Relaxed surfaces of ThNb2C2 (C2/c)

Miller indices refer to the conventional cell with roughly a = 6.1 Å, b = 9.7 Å, c = 6.0 Å, beta = 114.0°. A slab's termination, or an adsorbate's site, needn't be the most stable one. Unless it was free, the lattice is the bulk crystal's, which may come from another functional.

A (10-1) slab (20 C, 20 Nb and 10 Th atoms), relaxed in r2SCAN:
50
Lattice="6.5489 0 0 0 9.818 0 0 0 25.7827" pbc="T T F"
Th 4.318 0.916 7.771
Th 1.044 3.993 7.771
C 5.874 5.822 7.837
C 2.599 8.905 7.837
C 2.711 5.81 8.087
Nb 1.031 7.314 8.112
Nb 4.306 7.413 8.112
C 5.985 8.917 8.087
Nb 1.014 0.45 8.186
Nb 4.288 4.459 8.186
C 0.988 0.849 10.325
Nb 2.679 2.385 10.313
Nb 5.954 2.524 10.313
C 4.262 4.06 10.325
Nb 2.631 5.431 10.441
Nb 5.905 9.296 10.441
C 4.344 0.893 10.472
C 1.07 4.016 10.472
Th 5.962 5.937 10.492
Th 2.688 8.79 10.492
C 2.698 5.769 12.696
C 5.973 8.958 12.696
Nb 4.37 0.528 12.891
Th 1.095 1.047 12.891
Th 4.37 3.862 12.891
Nb 1.095 4.381 12.891
Nb 4.37 7.295 12.891
Nb 1.095 7.432 12.891
C 6.042 5.769 13.087
C 2.767 8.958 13.087
C 4.395 0.893 15.311
C 1.121 4.016 15.311
Nb 6.109 5.431 15.342
Th 2.777 5.937 15.291
Th 6.052 8.79 15.291
Nb 2.834 9.296 15.342
C 1.203 0.849 15.458
Nb 6.061 2.385 15.47
Nb 2.786 2.524 15.47
C 4.477 4.06 15.458
Nb 1.177 0.45 17.597
Nb 4.452 4.459 17.597
C 6.029 5.81 17.695
Nb 1.159 7.314 17.671
Nb 4.434 7.413 17.671
C 2.755 8.917 17.695
C 2.866 5.822 17.946
C 6.14 8.905 17.946
Th 4.422 0.916 18.012
Th 1.147 3.993 18.012

A (131) slab (20 C, 20 Nb and 10 Th atoms), relaxed in r2SCAN:
50
Lattice="7.3149 0 0 3.1023 9.3468 0 0 0 25.3009" pbc="T T F"
Th 6.429 4.301 7.743
Th 3.247 2.758 7.792
C 5.622 1.688 8.004
C 4.107 5.386 7.971
C 7.164 6.839 7.968
C 2.544 0.266 8.095
Nb 5.153 7.375 8.214
Nb 0.489 1.003 8.258
Nb 2.026 5.959 8.296
Nb 7.662 9.072 8.345
Nb 5.675 1.955 10.138
C 6.298 4.131 10.237
Nb 4.211 4.944 10.247
C 0.461 1.318 10.294
C 2.015 5.625 10.325
Th 2.801 8.142 10.306
Nb 2.558 0.438 10.444
C 7.81 9.156 10.435
Nb 8.33 3.557 10.461
Th 6.934 6.648 10.546
Nb 2.14 5.702 12.403
Th 3.489 2.643 12.521
C 4.254 5.211 12.452
C 8.484 3.628 12.607
Nb 6.292 4.236 12.629
C 2.546 0.216 12.694
Nb 7.839 8.955 12.672
Th 7.54 1.201 12.78
C 9.877 7.981 12.849
Nb 4.677 7.489 12.898
Nb 2.699 0.288 14.84
Th 7.197 6.543 14.755
Nb 1.156 3.406 14.856
C 6.321 4.035 14.866
C 3.253 2.526 15.007
Th 4.016 5.05 14.995
C 4.801 7.566 14.976
Nb 9.92 8.247 15.054
C 7.833 9.06 15.063
Nb 5.354 1.889 15.163
Nb 3.225 2.841 17.043
Nb 6.47 4.119 16.956
Nb 4.791 7.233 17.005
Nb 8.978 5.816 17.087
C 8.485 3.578 17.206
C 5.407 2.156 17.297
C 6.968 6.352 17.333
C 2.71 7.805 17.33
Th 0.467 1.086 17.509
Th 7.702 8.891 17.557

A (11-1) slab (12 C, 12 Nb and 6 Th atoms), relaxed in r2SCAN:
30
Lattice="5.7532 0 0 1.9537 6.2507 0 0 0 27.5281" pbc="T T F"
Th 3.04 5.197 7.776
Nb 1.793 2.089 8.29
C 6.708 4.028 8.538
C 5.834 0.958 8.757
Nb 4.851 2.927 9.319
Nb 5.935 6.039 9.266
C 3.008 1.757 10.008
C 4.11 4.905 10.118
Nb 1.42 0.526 10.744
Th 1.935 3.855 10.963
Th 4.288 1.448 12.203
Nb 4.823 4.692 12.429
C 2.117 0.362 12.915
C 3.249 3.514 13.228
Nb 1.385 2.339 13.742
Nb 2.249 5.516 13.786
C 6.138 4.342 14.3
C 5.317 1.242 14.613
Nb 4.565 3.163 15.099
Th 3.145 0.156 15.325
Th 1.699 4.001 16.565
Nb 6.014 1.079 16.784
C 5.277 2.95 17.411
C 6.379 6.099 17.521
Nb 4.536 4.928 18.209
Nb 3.452 1.816 18.262
C 1.6 0.646 18.771
C 2.68 3.827 18.99
Nb 1.841 5.767 19.238
Th 6.347 2.658 19.752
